Relaxed surfaces of Ni3Pd2Ga10 (R-3m)

Miller indices refer to the conventional cell with roughly a = 4.0 Å, c = 50.4 Å. A slab's termination, or an adsorbate's site, needn't be the most stable one. Unless it was free, the lattice is the bulk crystal's, which may come from another functional.

A (0001) slab (10 Ga, 3 Ni and 2 Pd atoms), relaxed in r2SCAN:
15
Lattice="4.0174 0 0 -2.0087 3.4792 0 0 0 29.6774" pbc="T T F"
Ga 0 0 7.135
Pd 2.009 1.16 8.095
Ga 0 2.319 9.227
Ga 2.009 1.16 10.773
Ni 0 2.319 11.602
Ga 0 0 12.386
Ga 0 2.319 14.026
Ni 0 0 14.839
Ga 2.009 1.16 15.652
Ga 0 0 17.291
Ni 2.009 1.16 18.075
Ga 0 2.319 18.904
Ga 2.009 1.16 20.451
Pd 0 2.319 21.582
Ga 0 0 22.543

A (01-12) slab (60 Ga, 18 Ni and 12 Pd atoms), relaxed in r2SCAN:
90
Lattice="8.0348 0 0 0 17.1068 0 0 0 24.6212" pbc="T T F"
Ga 3.998 14.266 7.652
Ni 1.758 14.042 7.947
Ga 2.305 11.779 7.962
Ga 5.67 11.849 8.013
Ni 6.24 14.084 7.984
Ga 1.827 16.32 7.982
Ga 6.205 16.352 7.994
Ga 2.17 1.657 8.149
Ga 5.882 1.679 8.186
Ga 7.97 7.781 8.311
Ga 3.988 7.654 8.388
Pd 4.029 10.156 8.529
Pd 7.914 10.35 8.498
Ga 8.023 12.821 8.887
Ga 1.959 3.997 8.985
Ga 6.019 4.026 9.023
Pd 1.916 6.522 9.091
Pd 6.032 6.533 9.199
Ga 1.918 9.171 9.449
Ni 8.033 15.247 9.362
Ni 3.997 2.754 9.646
Ga 6.026 9.12 9.644
Ga 4.012 0.326 9.666
Ga 0.008 0.551 9.651
Ni 8.01 2.872 9.812
Ga 3.968 5.245 10.034
Ga 8.016 5.287 10.205
Ga 2.103 14.139 10.289
Ga 5.937 14.192 10.328
Ni 1.969 16.566 10.522
Ni 6.068 16.622 10.558
Ga 2.011 1.944 10.996
Ga 6 1.952 11.004
Ga 4.036 10.856 10.95
Ga 8.007 10.924 10.971
Ni 4.032 13.196 11.297
Ni 8.024 13.296 11.277
Ga 1.982 7.173 11.526
Ga 6.056 7.178 11.657
Ga 4.03 15.657 11.658
Ga 8.018 15.708 11.769
Pd 1.971 9.702 11.966
Pd 6.056 9.75 12.143
Ga 4.003 3.356 12.15
Ga 0.007 3.383 12.258
Ga 2.002 12.309 12.363
Pd 3.987 5.941 12.478
Ga 6.04 12.335 12.471
Pd 0.038 5.989 12.655
Ga 2.026 17.091 12.852
Ga 6.013 0.035 12.963
Ga 3.988 8.514 12.964
Ga 0.026 8.519 13.096
Ni 2.02 2.395 13.344
Ni 6.012 2.495 13.324
Ga 4.044 13.74 13.617
Ga 8.032 13.747 13.625
Ga 2.037 4.768 13.65
Ga 6.008 4.835 13.671
Ni 0.04 16.233 14.099
Ni 3.975 16.176 14.064
Ga 4.107 1.499 14.293
Ga 7.94 1.553 14.332
Ga 2.028 10.405 14.416
Ga 6.076 10.446 14.587
Ni 2.033 12.82 14.809
Ga 4.018 6.571 14.977
Ni 6.046 12.938 14.975
Ga 2.001 15.141 14.97
Ga 6.032 15.366 14.956
Ga 0.09 6.521 15.172
Ni 2.01 0.444 15.259
Pd 4.012 9.159 15.422
Pd 0.093 9.17 15.53
Ga 0.05 11.695 15.636
Ga 4.025 11.666 15.599
Ga 2.02 2.87 15.734
Pd 2.13 5.342 16.123
Pd 6.014 5.535 16.092
Ga 6.055 8.038 16.233
Ga 2.074 7.911 16.311
Ga 4.162 14.013 16.435
Ga 7.873 14.034 16.472
Ni 3.804 1.607 16.637
Ga 4.374 3.842 16.608
Ga 3.839 16.446 16.627
Ga 0.182 16.478 16.639
Ni 0.25 1.65 16.675
Ga 7.738 3.913 16.659
Ga 6.045 1.425 16.969

A (01-15) slab (40 Ga, 12 Ni and 8 Pd atoms), relaxed in r2SCAN:
60
Lattice="4.0174 0 0 2.0087 17.9133 0 0 0 25.9532" pbc="T T F"
Ga 2.003 4.063 7.133
Ga 4.012 7.943 7.246
Ga 4.013 0.181 7.462
Ga 2.006 11.291 7.498
Ga 4.014 14.752 7.546
Pd 4.011 2.739 7.803
Pd 2.003 6.531 7.774
Ni 4.014 10.142 8.092
Ni 2.005 13.591 8.165
Ni 4.013 17.049 8.181
Ga 4.012 5.229 8.629
Ga 2.003 1.472 8.736
Ga 2.005 8.961 8.841
Ga 4.014 12.427 8.919
Ga 2.004 15.882 8.986
Ga 4.012 2.821 10.372
Ga 2.005 6.62 10.355
Ga 4.016 10.031 10.51
Ga 2.006 13.515 10.593
Ga 4.014 16.924 10.592
Pd 4.013 5.276 11.176
Pd 2.004 1.523 11.3
Ni 2.007 8.861 11.279
Ni 4.015 12.333 11.361
Ni 2.006 15.811 11.438
Ga 2.004 3.973 12.099
Ga 4.016 7.722 12.093
Ga 4.012 0.185 12.211
Ga 2.006 11.158 12.155
Ga 4.015 14.643 12.231
Ga 4.023 5.339 13.743
Ga 2.011 8.795 13.722
Ga 4.02 12.28 13.798
Ga 2.013 1.552 13.854
Ga 2.01 15.716 13.86
Ni 4.021 7.627 14.515
Ni 2.011 11.105 14.592
Pd 2.014 4.002 14.654
Ni 4.019 14.577 14.674
Pd 4.021 0.249 14.778
Ga 2.013 6.514 15.361
Ga 4.02 9.923 15.36
Ga 2.01 13.407 15.443
Ga 4.023 2.704 15.581
Ga 4.021 16.818 15.598
Ga 4.022 7.556 16.967
Ga 2.012 11.011 17.035
Ga 4.021 14.477 17.113
Ga 2.015 4.052 17.217
Ga 4.023 0.296 17.324
Ni 2.013 6.389 17.773
Ni 4.021 9.847 17.789
Ni 2.012 13.296 17.861
Pd 4.024 2.785 18.15
Pd 4.023 16.907 18.18
Ga 2.012 8.686 18.407
Ga 4.022 5.344 18.491
Ga 4.02 12.147 18.456
Ga 2.014 15.495 18.708
Ga 2.015 1.461 18.82

A (01-18) slab (40 Ga, 12 Ni and 8 Pd atoms), relaxed in r2SCAN:
60
Lattice="4.0174 0 0 0 19.322 0 0 0 26.784" pbc="T T F"
Ga 0 5.643 7.11
Pd 2.009 4.179 7.433
Ga 2.009 8.996 7.906
Ga 0 2.783 8.066
Ni 0 7.736 8.242
Ga 0 12.461 8.625
Ga 2.009 6.451 8.798
Ni 2.009 11.169 8.945
Ga 2.009 15.744 9.22
Ga 0 0.397 9.282
Ga 0 9.876 9.466
Ni 0 14.59 9.747
Pd 2.009 18.333 9.895
Ga 2.009 3.962 9.956
Ga 2.009 13.26 10.207
Ga 0 16.927 10.371
Ga 0 7.277 10.6
Pd 0 2.568 10.675
Ni 2.009 6.038 11.204
Ga 2.009 1.118 11.345
Ga 2.009 10.626 11.318
Ga 0 4.825 11.83
Ni 0 9.333 11.871
Ga 0 13.864 12.003
Ga 2.009 17.818 12.427
Ga 2.009 8.09 12.509
Ni 2.009 12.677 12.627
Pd 0 16.31 12.854
Ga 0 2.048 13.144
Ga 0 11.388 13.181
Ga 2.009 5.539 13.603
Ga 2.009 14.878 13.64
Pd 2.009 0.617 13.929
Ni 0 4.25 14.157
Ga 0 8.837 14.275
Ga 0 18.431 14.357
Ga 2.009 3.062 14.781
Ni 2.009 7.593 14.912
Ga 2.009 12.101 14.954
Ga 0 15.808 15.439
Ga 0 6.3 15.466
Ni 0 10.889 15.58
Pd 2.009 14.358 16.109
Ga 2.009 9.649 16.184
Ga 2.009 0 16.413
Ga 0 3.667 16.577
Ga 0 12.965 16.828
Pd 0 17.916 16.889
Ni 2.009 2.336 17.037
Ga 2.009 7.05 17.318
Ga 2.009 16.529 17.502
Ga 0 1.182 17.564
Ni 0 5.757 17.839
Ga 0 10.475 17.986
Ga 2.009 4.465 18.159
Ni 2.009 9.191 18.542
Ga 2.009 14.144 18.718
Ga 0 7.93 18.878
Pd 0 12.747 19.351
Ga 2.009 11.283 19.674
